Relaxed structures from a DFT study of S on N's site in YAl3N4 (Cm)

They can include metastable forms and reference structures, such as a clean host or a free molecule. Learned potentials proposed many of the starting structures, and made any amorphous part.

A periodic cell (Al27N35SY9, charge +1), relaxed in r2SCAN:
72
Lattice="0 -9.8123 0 9.1326 0 5.0285 -8.6343 -4.9061 5.0669" pbc="T T T"
N 0.072 -8.149 1.32
N 0.071 -1.665 1.319
N 0.136 -4.907 1.378
Al 1.84 -4.905 2.112
Al 1.691 -7.956 2.159
Al 1.691 -1.855 2.158
Al -1.37 -8.166 2.48
Al -1.358 -4.906 2.475
Al -1.37 -1.647 2.48
N -1.225 -9.812 3.434
N 4.722 -4.907 3.432
N 4.825 -8.134 3.496
N -1.26 -6.539 3.476
N -1.26 -3.274 3.476
N 4.826 -1.68 3.496
N -4.658 -6.552 3.88
N -4.658 -3.257 3.881
N -4.633 -9.81 3.953
N 1.227 -8.143 3.977
N 1.251 -4.905 3.98
N 1.226 -1.667 3.976
Al -5.528 -4.905 4.123
Al -5.527 -11.438 4.441
Al -5.527 -8.184 4.439
Al 0.366 -9.812 4.471
Al 0.348 -6.526 4.514
Al 6.332 -4.906 4.46
Al 0.348 -3.285 4.513
Al 6.378 -8.089 4.562
Al 6.378 -1.724 4.563
Y 3.212 -8.191 4.978
Y 3.204 -4.908 5.026
Y 3.212 -1.624 4.977
Y -2.781 -13.105 5.074
Y -2.707 -9.813 5.056
Y -2.781 -6.522 5.073
N 3.359 -9.815 6.344
N 3.364 -6.568 6.339
N 3.363 -3.247 6.339
N -2.568 -11.459 6.394
N -2.569 -8.169 6.394
N -2.38 -4.908 6.376
N -5.837 -11.418 6.549
N 0.097 -9.812 6.496
N -5.837 -8.206 6.55
N 6.038 -8.178 6.514
N 0.135 -6.571 6.514
S -5.765 -4.906 6.494
N 6.02 -4.906 6.481
N 0.135 -3.242 6.514
N 6.037 -1.635 6.515
Al -0.86 -11.444 7.13
Al 5.054 -9.812 7.113
Al -0.861 -8.181 7.131
Al 5.072 -6.562 7.074
Al -0.705 -4.907 7.104
Al 5.071 -3.25 7.076
Al 1.872 -6.589 7.435
Al 1.871 -3.224 7.436
Al -4.023 -11.445 7.528
Al 1.875 -9.813 7.455
Al -4.023 -8.18 7.529
Al -3.356 -4.907 7.883
N 1.918 -4.907 8.364
N 2.004 -11.435 8.455
N 2.004 -8.19 8.454
N -1.387 -11.418 9.012
N -1.387 -8.207 9.013
N -1.501 -4.907 8.99
Y 0.524 -11.406 10.074
Y 0.525 -8.219 10.073
Y 0.499 -4.907 10.087

A periodic cell (Al27N35SY9, charge -1), relaxed in r2SCAN:
72
Lattice="0 -9.8123 0 9.1326 0 5.0285 -8.6343 -4.9061 5.0669" pbc="T T T"
N 0.096 -8.086 1.39
N 0.007 -4.78 1.37
N 0.051 -1.626 1.366
Al 1.765 -4.859 2.018
Al 1.827 -7.706 2.199
Al 1.69 -1.814 2.174
Al -1.332 -8.155 2.547
Al -1.416 -4.869 2.506
Al -1.414 -1.641 2.504
Al 4.618 -6.644 2.727
N -1.291 -9.831 3.481
N -1.31 -6.5 3.514
N 4.844 -4.862 3.469
N -1.348 -3.236 3.544
N 4.903 -1.698 3.507
N 5.033 -8.274 3.649
N -4.684 -6.545 3.841
N -4.687 -3.243 3.82
N -4.62 -9.792 3.871
N 1.17 -4.878 3.927
N 1.099 -8.166 4.001
N 1.222 -1.658 3.991
Al -5.543 -4.893 4.066
Al -5.611 -11.393 4.273
Al -5.526 -8.2 4.373
Al 0.319 -9.815 4.482
Al 0.312 -6.527 4.509
Al 6.41 -4.918 4.506
Al 0.302 -3.275 4.509
Al 6.449 -1.759 4.591
Al 6.523 -8.124 4.673
Y 3.181 -8.193 4.816
Y 3.172 -4.989 4.875
Y 3.245 -1.651 4.954
Y -8.504 -14.656 5.131
Y -8.451 -11.354 5.085
Y -2.774 -9.892 5.109
Y -2.831 -6.528 5.083
Y -2.879 -13.132 5.156
N -6.231 -11.215 6.034
N 3.361 -3.326 6.25
N 3.368 -9.812 6.273
N 3.376 -6.612 6.272
N -2.558 -8.188 6.365
N -2.323 -4.95 6.407
S -5.778 -4.844 6.443
N -2.624 -11.518 6.503
N 0.045 -9.837 6.479
N 0.154 -6.597 6.504
N 6.016 -4.913 6.498
N 0.114 -3.271 6.485
N 6.028 -1.654 6.493
N -5.831 -8.162 6.568
N 6.095 -8.178 6.567
Al 5.069 -6.577 7.037
Al 5.046 -3.28 7.033
Al 5.06 -9.784 7.062
Al -0.851 -8.201 7.111
Al -0.632 -4.944 7.12
Al -0.867 -11.482 7.187
Al 1.86 -3.259 7.336
Al 1.852 -9.825 7.352
Al 1.9 -6.617 7.381
Al -3.969 -8.187 7.553
Al -3.164 -4.951 7.986
N 1.945 -11.459 8.255
N 1.909 -4.928 8.307
N 2.011 -8.224 8.399
N -1.336 -8.22 9.002
N -1.356 -4.98 9.03
N -1.311 -11.434 9.071
Y 0.561 -8.133 10.049

A periodic cell (Al27N35SY9, charge +1), relaxed in r2SCAN:
72
Lattice="0 -9.8123 0 9.1326 0 5.0285 -8.6343 -4.9061 5.0669" pbc="T T T"
Y 0.073 -9.814 0.124
N 0.154 -4.907 1.314
N 0.142 -8.122 1.366
N 0.14 -1.693 1.367
Al 1.825 -8.124 2.106
Al 1.848 -4.906 2.071
Al 1.824 -1.688 2.106
Al -1.34 -8.173 2.445
Al -1.302 -4.906 2.446
Al -1.342 -1.639 2.447
Al 4.326 -9.812 2.53
N -1.216 -9.811 3.425
N -1.198 -6.542 3.435
N 4.716 -4.908 3.394
N -1.197 -3.271 3.435
N 4.68 -8.198 3.454
N 4.678 -1.617 3.451
N -4.74 -6.532 3.914
N 1.265 -4.905 3.938
N -4.741 -3.278 3.915
N -4.589 -9.809 4.003
N 1.286 -8.177 3.96
N 1.286 -1.634 3.96
Al -5.586 -4.906 4.43
Al 6.318 -4.907 4.421
Al -5.542 -11.414 4.503
Al 0.401 -9.813 4.456
Al -5.547 -8.208 4.502
Al 6.337 -8.2 4.452
Al 0.405 -6.543 4.482
Al 0.405 -3.269 4.483
Al 6.336 -1.612 4.45
Y -2.796 -12.962 4.87
Y -2.795 -6.662 4.871
Y 3.199 -4.908 4.993
Y 3.195 -11.443 5.075
Y -2.656 -9.825 5.101
Y 3.195 -8.182 5.073
N -2.558 -11.506 6.384
N 3.361 -9.811 6.424
N -2.56 -8.128 6.38
N 3.382 -6.52 6.351
N 3.385 -3.295 6.353
N -5.807 -11.449 6.53
N 0.086 -9.811 6.498
N -5.807 -8.176 6.53
N 6.03 -8.173 6.509
N 0.236 -6.588 6.524
N -5.91 -4.906 6.501
S -2.414 -4.912 6.483
N 6.052 -4.905 6.492
N 0.236 -3.225 6.525
N 6.031 -1.637 6.506
Al -0.845 -11.477 7.123
Al 5.071 -9.812 7.148
Al -0.848 -8.147 7.123
Al 5.067 -6.526 7.066
Al 5.07 -3.282 7.069
Al -0.309 -4.906 7.332
Al -4.036 -11.466 7.51
Al 1.855 -9.812 7.497
Al -4.037 -8.162 7.51
Al 1.959 -6.599 7.501
Al 1.961 -3.213 7.502
N 1.865 -4.906 8.418
N 2.007 -11.422 8.496
N 2.005 -8.203 8.495
N -1.452 -11.46 8.982
N -1.453 -8.163 8.982
N -1.312 -4.904 9.072
Y 0.472 -11.446 10.066
Y 0.471 -8.18 10.064

A periodic cell (Al27N35SY9, charge -1), relaxed in r2SCAN:
72
Lattice="0 -9.8123 0 9.1326 0 5.0285 -8.6343 -4.9061 5.0669" pbc="T T T"
Y 0.225 -9.805 0.164
N 0.114 -4.9 1.315
N 0.085 -8.059 1.364
N 0.084 -1.737 1.365
N 2.505 -9.804 1.501
Al 1.759 -8.1 2.123
Al 1.808 -4.899 2.074
Al 1.761 -1.696 2.123
Al -1.391 -8.151 2.443
Al -1.394 -1.643 2.441
Al -1.33 -4.899 2.475
N -1.212 -9.804 3.394
N 4.701 -8.224 3.366
N 4.681 -4.901 3.408
N 4.698 -1.58 3.36
N -1.272 -6.535 3.477
N -1.272 -3.26 3.473
N -4.785 -13.025 3.875
N -4.809 -6.575 3.863
N 1.212 -4.897 3.935
N -4.607 -9.799 3.987
N 1.258 -8.163 3.96
N 1.265 -1.633 3.961
N 7.397 -9.805 4.179
Al 0.386 -9.806 4.443
Al 6.357 -8.233 4.431
Al 6.291 -4.9 4.423
Al 6.356 -1.566 4.426
Al -5.55 -11.393 4.491
Al -5.556 -8.214 4.494
Al 0.362 -6.548 4.514
Al 0.361 -3.247 4.51
Al -5.251 -4.896 4.728
Y 3.223 -11.419 4.994
Y -2.662 -9.812 5.048
Y 3.213 -8.186 4.991
Y -2.871 -6.517 4.992
Y 3.143 -4.896 5
Y -2.858 -3.295 5.003
N 3.422 -6.542 6.287
N 3.418 -3.252 6.298
N -2.576 -11.478 6.361
N 3.337 -9.8 6.38
N -2.576 -8.141 6.356
N 0.33 -12.948 6.501
N -5.835 -11.437 6.536
N 0.069 -9.807 6.482
N -5.833 -8.175 6.537
N 6.003 -8.168 6.499
N 0.338 -6.669 6.503
N 6.045 -4.896 6.497
N 5.997 -1.625 6.497
S -2.011 -4.915 6.628
Al -0.85 -11.481 7.091
Al 5.044 -9.801 7.129
Al -0.849 -8.133 7.089
Al 5.069 -6.536 7.073
Al 5.069 -3.256 7.081
Al -4.22 -4.9 7.331
Al -0.018 -4.903 7.383
Al 2.041 -12.984 7.502
Al -4.04 -11.457 7.498
Al 1.837 -9.804 7.465
Al -4.039 -8.158 7.497
Al 2.056 -6.625 7.507
N 1.742 -4.899 8.265
N 2.002 -11.386 8.499
N 1.998 -8.227 8.504
N -1.48 -11.45 8.961
N -1.483 -8.159 8.958
Y 0.439 -11.429 10.037
Y 0.435 -8.18 10.041

A periodic cell (Al27N35SY9, charge -3), relaxed in r2SCAN:
72
Lattice="0 -9.8123 0 9.1326 0 5.0285 -8.6343 -4.9061 5.0669" pbc="T T T"
N 0.111 -8.189 1.285
N 0.201 -4.91 1.32
N 0.108 -1.63 1.283
Al 1.775 -8.19 2.099
Al 1.906 -4.908 2.062
Al 1.774 -1.627 2.095
Al -1.351 -8.206 2.392
Al -1.345 -4.909 2.369
Al -1.352 -1.608 2.392
Al 3.897 -9.81 2.905
N -1.23 -6.563 3.254
N 4.777 -4.907 3.326
N -1.224 -3.255 3.253
N -1.234 -9.813 3.412
N 4.659 -7.959 3.611
N 4.656 -1.851 3.609
N 1.111 -8.071 3.938
N 1.391 -4.904 3.915
N 1.112 -1.737 3.935
N -4.59 -9.817 3.999
N -4.574 -6.541 3.953
N -4.581 -3.28 3.95
Al 0.401 -9.812 4.395
Al 0.309 -6.392 4.446
Al 6.351 -4.906 4.396
Al 0.31 -3.419 4.446
Al -5.464 -11.464 4.502
Al -5.464 -8.164 4.502
Al 6.299 -8.168 4.476
Al -5.487 -4.91 4.472
Al 6.298 -1.645 4.475
Y -2.583 -6.529 4.936
Y -2.586 -3.272 4.925
Y -8.598 -11.45 5.049
Y 3.034 -11.427 5.035
Y -8.599 -8.182 5.049
Y 3.035 -8.192 5.036
Y 3.336 -4.908 5.005
Y -2.667 -9.809 5.076
N -2.506 -11.488 6.372
N 3.365 -9.812 6.442
N -2.508 -8.13 6.377
N 3.39 -6.518 6.393
N -6.038 -4.91 6.372
N 6.023 -4.907 6.412
N 3.387 -3.295 6.387
N -5.802 -11.469 6.504
N 0.141 -9.813 6.532
N -5.804 -8.161 6.503
N 6.038 -8.201 6.501
N 6.035 -1.615 6.502
N 0.189 -13.031 6.586
N 0.186 -6.593 6.589
S -2.977 -4.899 6.735
Al -0.71 -4.905 6.983
Al -0.82 -11.456 7.146
Al 5.061 -9.814 7.116
Al -0.82 -8.168 7.149
Al 5.083 -6.562 7.094
Al 5.079 -3.253 7.09
Al -4.008 -11.459 7.496
Al 1.92 -9.813 7.539
Al -4.011 -8.166 7.498
Al 1.944 -6.541 7.506
Al 1.944 -3.272 7.504
N 2.05 -4.907 8.441
N 2.062 -11.454 8.512
N 2.063 -8.172 8.509
N -1.384 -11.44 9.002
N -1.384 -8.182 9.005
N -1.416 -4.905 9.019
Y 0.556 -4.908 10.03

A periodic cell (Al27N35SY9, charge -3, atomic moments summing to 1.1 μB), relaxed in r2SCAN:
72
Lattice="0 -9.8123 0 9.1326 0 5.0285 -8.6343 -4.9061 5.0669" pbc="T T T"
N 0.137 -8.175 1.339
N 0.152 -4.909 1.347
N 0.132 -1.644 1.335
Al 1.818 -8.198 2.118
Al 1.863 -4.907 2.08
Al 1.816 -1.619 2.111
Al -1.342 -8.205 2.425
Al -1.384 -4.908 2.435
Al -1.344 -1.61 2.424
Al 4.007 -9.807 2.811
N -1.22 -6.574 3.319
N 4.768 -4.911 3.337
N -1.219 -3.242 3.32
N -1.238 -9.814 3.424
N 4.722 -8.008 3.578
N 4.716 -1.814 3.581
N -4.673 -13.007 3.869
N -4.672 -6.619 3.867
N 1.321 -4.904 3.938
N -4.61 -9.811 3.998
N 1.14 -8.102 3.97
N 1.143 -1.704 3.965
N 7.333 -9.812 4.068
Al 0.379 -9.81 4.434
Al -5.432 -4.907 4.387
Al 6.343 -4.907 4.401
Al -5.511 -11.431 4.483
Al -5.512 -8.194 4.482
Al 6.344 -8.178 4.495
Al 0.322 -6.455 4.474
Al 0.323 -3.353 4.471
Al 6.34 -1.636 4.495
Y -2.724 -6.482 4.873
Y -2.721 -3.335 4.874
Y 3.089 -11.399 4.997
Y 3.091 -8.215 4.998
Y 3.291 -4.901 4.977
Y -8.619 -11.451 5.072
Y -2.679 -9.816 5.088
Y -8.621 -8.179 5.069
Y -8.433 -4.908 5.082
N 3.369 -6.532 6.331
N -5.983 -4.911 6.297
N 3.366 -3.271 6.331
N -2.535 -11.52 6.359
N 3.354 -9.808 6.441
N -2.536 -8.113 6.357
N 6.005 -4.906 6.409
N -5.815 -11.457 6.524
N 0.098 -9.814 6.509
N -5.816 -8.171 6.522
N 6.044 -8.194 6.505
N 6.041 -1.617 6.506
N 0.181 -6.569 6.571
N 0.181 -3.244 6.566
S -2.739 -4.912 6.755
Al -0.853 -11.479 7.131
Al 5.055 -9.81 7.128
Al -0.854 -8.146 7.13
Al 5.052 -6.572 7.051
Al 5.051 -3.238 7.051
Al -0.591 -4.906 7.218
Al -3.995 -11.467 7.499
Al 1.868 -9.812 7.506
Al -3.996 -8.165 7.499
Al 1.948 -6.565 7.48
Al 1.947 -3.247 7.479
N 2.034 -4.905 8.37
N 2.009 -11.433 8.498
N 2.008 -8.191 8.497
N -1.387 -11.442 9
N -1.39 -8.181 8.999

A periodic cell (Al27N35SY9, charge -2, atomic moments summing to 0.6 μB), relaxed in r2SCAN:
72
Lattice="0 -9.8123 0 9.1326 0 5.0285 -8.6343 -4.9061 5.0669" pbc="T T T"
N 0.087 -8.086 1.347
N 0.087 -1.711 1.348
N 0.086 -4.899 1.362
N 2.501 -9.802 1.501
Al 1.759 -8.113 2.114
Al 1.793 -4.897 2.092
Al 1.761 -1.68 2.116
Al -1.381 -8.177 2.441
Al -1.384 -1.625 2.437
Al -1.392 -4.9 2.535
N -1.206 -9.808 3.407
N 4.71 -8.225 3.37
N 4.676 -4.902 3.384
N 4.699 -1.585 3.376
N -1.214 -6.587 3.455
N -1.219 -3.213 3.455
N -4.794 -13.009 3.892
N -4.845 -6.583 3.866
N 1.287 -11.43 3.954
N -4.622 -9.798 3.998
N 1.281 -8.173 3.951
N 1.231 -4.893 3.957
N 7.387 -9.798 4.226
Al 0.394 -9.803 4.444
Al 6.358 -8.23 4.436
Al 6.283 -4.897 4.405
Al 6.356 -1.558 4.433
Al -5.556 -11.395 4.499
Al -5.568 -8.214 4.501
Al 0.379 -6.563 4.509
Al 0.379 -3.227 4.502
Al -5.15 -4.893 4.779
Y -2.849 -6.519 4.903
Y 3.233 -11.411 5.006
Y 3.227 -8.195 4.992
Y 9.067 -6.509 5.001
Y 3.178 -4.893 5.007
Y -2.816 -3.317 4.957
Y 9.059 -3.288 5.004
Y -2.668 -9.809 5.058
Y -8.375 -4.898 5.175
N 3.415 -6.551 6.289
N 3.414 -3.244 6.31
N -2.576 -11.483 6.37
N 3.33 -9.798 6.401
N -2.577 -8.135 6.361
N 6.016 -4.895 6.448
N 0.316 -12.927 6.479
N -5.853 -11.433 6.541
N 0.063 -9.805 6.477
N -5.851 -8.172 6.54
N 5.996 -8.162 6.52
N 0.342 -6.691 6.482
N 5.991 -1.625 6.517
S -2.028 -4.954 6.679
Al -0.861 -11.477 7.088
Al 5.04 -9.799 7.145
Al -0.861 -8.124 7.084
Al 5.058 -6.52 7.081
Al 5.063 -3.266 7.101
Al -4.207 -4.906 7.329
Al -0.013 -4.903 7.331
Al 2.015 -12.976 7.487
Al -4.042 -11.469 7.487
Al 1.817 -9.806 7.471
Al -4.038 -8.146 7.485
Al 2.041 -6.637 7.499
N 1.699 -4.898 8.18
N 1.983 -11.386 8.507
N 1.976 -8.235 8.515
N -1.471 -11.451 8.965
N -1.48 -8.15 8.963

A periodic cell (Al27N35SY9, atomic moments summing to 0.6 μB), relaxed in r2SCAN:
72
Lattice="0 -9.8123 0 9.1326 0 5.0285 -8.6343 -4.9061 5.0669" pbc="T T T"
Y 0.15 -9.806 0.162
N 0.126 -4.9 1.322
N 0.135 -8.091 1.384
N 0.134 -1.708 1.384
Al 1.822 -8.105 2.116
Al 1.823 -4.899 2.076
Al 1.822 -1.693 2.116
Al 4.407 -9.805 2.463
Al -1.357 -8.158 2.459
Al -1.323 -4.899 2.473
Al -1.358 -1.64 2.459
N -1.215 -9.806 3.409
N 4.703 -8.2 3.429
N 4.714 -4.9 3.389
N 4.702 -1.6 3.427
N -1.244 -6.539 3.466
N -1.243 -3.26 3.465
N -4.825 -13.014 3.83
N -4.828 -6.593 3.83
N 1.226 -4.898 3.938
N -4.589 -9.803 3.999
N 1.273 -8.163 3.963
N 1.275 -1.633 3.963
N 7.379 -9.805 4.099
Al 0.391 -9.805 4.447
Al -5.482 -4.898 4.439
Al 6.31 -4.899 4.419
Al -5.56 -11.38 4.484
Al -5.561 -8.229 4.485
Al 6.356 -8.208 4.455
Al 0.372 -6.54 4.514
Al 0.372 -3.258 4.513
Al 6.356 -1.59 4.453
Y -2.898 -6.562 4.877
Y -2.898 -3.236 4.878
Y 3.203 -11.419 5.033
Y 3.2 -8.192 5.033
Y 3.171 -4.9 4.965
Y -2.647 -9.806 5.089
N 3.391 -6.526 6.293
N 3.39 -3.274 6.294
N -2.569 -11.512 6.359
N 3.348 -9.805 6.415
N -2.57 -8.099 6.357
N -5.815 -11.434 6.532
N 0.06 -9.804 6.477
N -5.815 -8.177 6.533
N 6.024 -8.171 6.496
N 0.296 -6.604 6.541
N -5.924 -4.898 6.523
N 6.042 -4.898 6.489
N 0.295 -3.194 6.54
N 6.024 -1.626 6.495
S -2.205 -4.898 6.561
Al 5.06 -6.54 7.038
Al 5.06 -3.257 7.039
Al -0.857 -11.492 7.104
Al 5.062 -9.804 7.145
Al -0.857 -8.118 7.104
Al -0.164 -4.898 7.404
Al 2.022 -12.993 7.511
Al -4.022 -11.458 7.498
Al 1.823 -9.805 7.472
Al -4.022 -8.154 7.497
Al 2.023 -6.618 7.512
N 1.862 -4.9 8.383
N 1.983 -11.385 8.498
N 1.982 -8.227 8.5
N -1.461 -11.452 8.974
N -1.463 -8.156 8.973
Y 0.454 -11.437 10.063
Y 0.452 -8.174 10.064

A periodic cell (Al27N35SY9, charge +1), relaxed in r2SCAN:
72
Lattice="0 -9.8123 0 9.1326 0 5.0285 -8.6343 -4.9061 5.0669" pbc="T T T"
N 0.201 -4.906 1.292
N 0.135 -8.172 1.368
N 0.137 -1.638 1.366
Al 1.855 -8.189 2.1
Al 1.899 -4.903 2.054
Al 1.854 -1.618 2.099
Al -1.407 -7.978 2.334
Al -1.406 -1.843 2.329
Al -1.295 -4.909 2.4
N 4.759 -4.906 3.331
N -1.17 -6.486 3.404
N -1.17 -3.333 3.403
N 4.727 -8.24 3.464
N 4.729 -1.574 3.464
S -1.509 -9.821 3.701
N -4.774 -9.807 3.886
N -4.607 -6.523 3.944
N 1.328 -4.903 3.918
N -4.607 -3.28 3.944
N 1.306 -11.43 3.978
N 1.306 -8.187 3.979
Al -5.55 -11.501 4.402
Al 6.348 -8.188 4.449
Al -5.55 -8.116 4.401
Al 6.358 -4.903 4.433
Al 6.348 -1.618 4.449
Al 0.43 -6.526 4.453
Al -5.502 -4.902 4.473
Al 0.43 -3.279 4.452
Al 0.561 -9.809 4.69
Y -2.66 -6.563 5.016
Y 3.261 -4.905 4.977
Y -2.659 -3.241 5.015
Y 3.244 -8.167 5.062
Y -8.61 -4.904 5.069
Y 3.243 -1.645 5.061
Y -3.36 -9.809 5.579
N 3.363 -9.813 6.371
N 3.354 -6.5 6.37
N -2.58 -4.903 6.356
N 3.355 -3.312 6.37
N -2.527 -11.521 6.464
N -5.745 -11.448 6.504
N -5.746 -8.171 6.502
N -2.528 -8.098 6.462
N 6 -8.148 6.463
N 0.109 -6.524 6.476
N -5.828 -4.903 6.519
N 6.044 -4.905 6.461
N 0.11 -3.282 6.476
N 6.001 -1.661 6.46
N 0.18 -9.809 6.607
Al -0.819 -11.45 7.14
Al 5.066 -9.811 7.136
Al -0.818 -8.168 7.14
Al 5.049 -6.502 7.105
Al -0.873 -4.902 7.11
Al 5.049 -3.306 7.103
Al 1.937 -9.814 7.537
Al 1.858 -6.505 7.457
Al -4.044 -4.907 7.48
Al 1.859 -3.31 7.457
Al -4.011 -11.565 7.592
Al -4.012 -8.06 7.593
N 1.99 -11.496 8.439
N 1.99 -8.132 8.439
N 2.007 -4.907 8.486
N -1.41 -11.456 9.018
N -1.407 -8.164 9.017
N -1.394 -4.903 8.995
Y 0.532 -11.459 10.06
Y 0.533 -8.165 10.061

A periodic cell (Al27N35SY9, charge -1), relaxed in r2SCAN:
72
Lattice="0 -9.8123 0 9.1326 0 5.0285 -8.6343 -4.9061 5.0669" pbc="T T T"
Y -0.031 -9.813 0.026
N 0.178 -8.092 1.263
N 0.14 -4.904 1.254
N 0.179 -1.723 1.26
Al 1.833 -8.161 2.118
Al 1.829 -4.904 2.06
Al 1.833 -1.647 2.116
Al -3.707 -9.811 2.251
Al -1.32 -7.865 2.275
Al -1.319 -1.949 2.274
Al -1.317 -4.906 2.393
Al 4.494 -6.613 2.478
Al 4.495 -3.196 2.478
S -1.258 -9.813 3.375
N -1.169 -6.455 3.432
N 4.736 -4.905 3.356
N -1.171 -3.358 3.433
N 4.647 -8.202 3.492
N 4.645 -1.607 3.493
N 1.297 -4.902 3.931
N 7.177 -9.81 3.961
N 1.287 -8.126 3.954
N -4.634 -6.514 3.954
N -4.635 -3.294 3.953
N 1.279 -1.678 3.95
N -4.508 -9.81 4.092
Al 6.329 -4.904 4.433
Al -5.447 -11.436 4.481
Al -5.448 -8.185 4.484
Al 6.287 -8.165 4.473
Al 0.431 -6.532 4.463
Al -5.543 -4.904 4.5
Al 0.429 -3.275 4.464
Al 6.286 -1.643 4.474
Al 0.748 -9.809 4.957
Y -2.705 -6.51 5.007
Y 3.232 -4.909 4.973
Y -2.706 -3.296 5.009
Y 3.195 -11.348 5.165
Y 3.198 -8.277 5.165
Y -2.701 -9.809 5.429
N 3.353 -6.502 6.359
N -2.606 -4.905 6.405
N 3.353 -3.312 6.358
N -2.68 -11.635 6.469
N -5.842 -11.446 6.523
N -0.443 -9.809 6.48
N 3.866 -9.813 6.488
N -5.838 -8.176 6.523
N 6.117 -8.052 6.477
N -2.681 -7.983 6.467
N 0.085 -6.534 6.531
N -5.848 -4.904 6.533
N 6.027 -4.904 6.48
N 0.085 -3.275 6.532
N 6.119 -1.757 6.477
Al 5.043 -6.51 7.104
Al 5.044 -3.299 7.102
Al -0.967 -11.493 7.16
Al -0.97 -8.125 7.158
Al -0.898 -4.905 7.155
Al 2.243 -9.811 7.37
Al 1.886 -6.528 7.472
Al -4.081 -4.905 7.534
Al 1.885 -3.283 7.471
N 2.121 -11.422 8.393
N 2.123 -8.201 8.395
N 1.966 -4.905 8.503
N -1.43 -11.461 9.031
N -1.434 -8.158 9.03
Y 0.586 -11.414 9.945
Y 0.582 -8.211 9.939

A periodic cell (Al27N35SY9, atomic moments summing to 0.6 μB), relaxed in r2SCAN:
72
Lattice="0 -9.8123 0 9.1326 0 5.0285 -8.6343 -4.9061 5.0669" pbc="T T T"
Y 0.001 -9.812 0.01
N 0.145 -8.134 1.315
N 0.165 -4.906 1.303
N 0.146 -1.679 1.314
Al 1.846 -8.154 2.095
Al 1.867 -4.904 2.067
Al 1.846 -1.655 2.095
Al -1.377 -7.914 2.301
Al -1.376 -1.9 2.301
Al -1.328 -4.907 2.405
N -1.2 -6.467 3.424
N 4.741 -4.905 3.369
N -1.201 -3.347 3.425
S -1.262 -9.815 3.524
N 4.699 -8.206 3.457
N 4.699 -1.604 3.458
N 1.297 -8.092 3.928
N 1.306 -4.904 3.927
N 1.293 -1.715 3.929
N -4.633 -9.81 4.012
N -4.619 -6.525 3.961
N -4.621 -3.281 3.96
Al 0.422 -6.513 4.446
Al 6.337 -4.904 4.444
Al 0.421 -3.297 4.447
Al -5.508 -11.465 4.458
Al -5.507 -8.155 4.458
Al 6.322 -8.175 4.45
Al -5.522 -4.904 4.492
Al 6.321 -1.633 4.45
Al 0.758 -9.81 4.704
Y -2.683 -6.539 5.035
Y 3.234 -4.906 4.992
Y -2.685 -3.268 5.035
Y 3.218 -11.392 5.086
Y 3.22 -8.232 5.087
Y -2.947 -9.81 5.382
N 3.345 -6.515 6.369
N -2.585 -4.904 6.39
N 3.344 -3.297 6.368
N -2.546 -11.541 6.48
N -5.79 -11.448 6.506
N 3.527 -9.813 6.499
N -5.791 -8.173 6.506
N -2.548 -8.079 6.479
N 6.044 -8.124 6.48
N 0.107 -6.524 6.505
N -5.844 -4.904 6.524
N 6.021 -4.904 6.474
N 0.107 -3.284 6.506
N 6.045 -1.685 6.48
N 0.128 -9.81 6.621
Al 5.032 -6.514 7.112
Al -0.874 -4.904 7.137
Al 5.031 -3.294 7.112
Al -0.833 -11.468 7.162
Al 5.174 -9.811 7.199
Al -0.834 -8.152 7.162
Al 1.968 -9.811 7.492
Al 1.878 -6.516 7.474
Al -4.067 -4.905 7.507
Al 1.877 -3.294 7.475
Al -4.06 -11.51 7.556
Al -4.061 -8.111 7.556
N 2.041 -11.465 8.446
N 2.043 -8.157 8.445
N 1.993 -4.905 8.498
N -1.412 -11.453 9.033
N -1.412 -8.166 9.032
N -1.422 -4.903 9.012
Y 0.55 -11.431 10.027
Y 0.552 -8.193 10.026
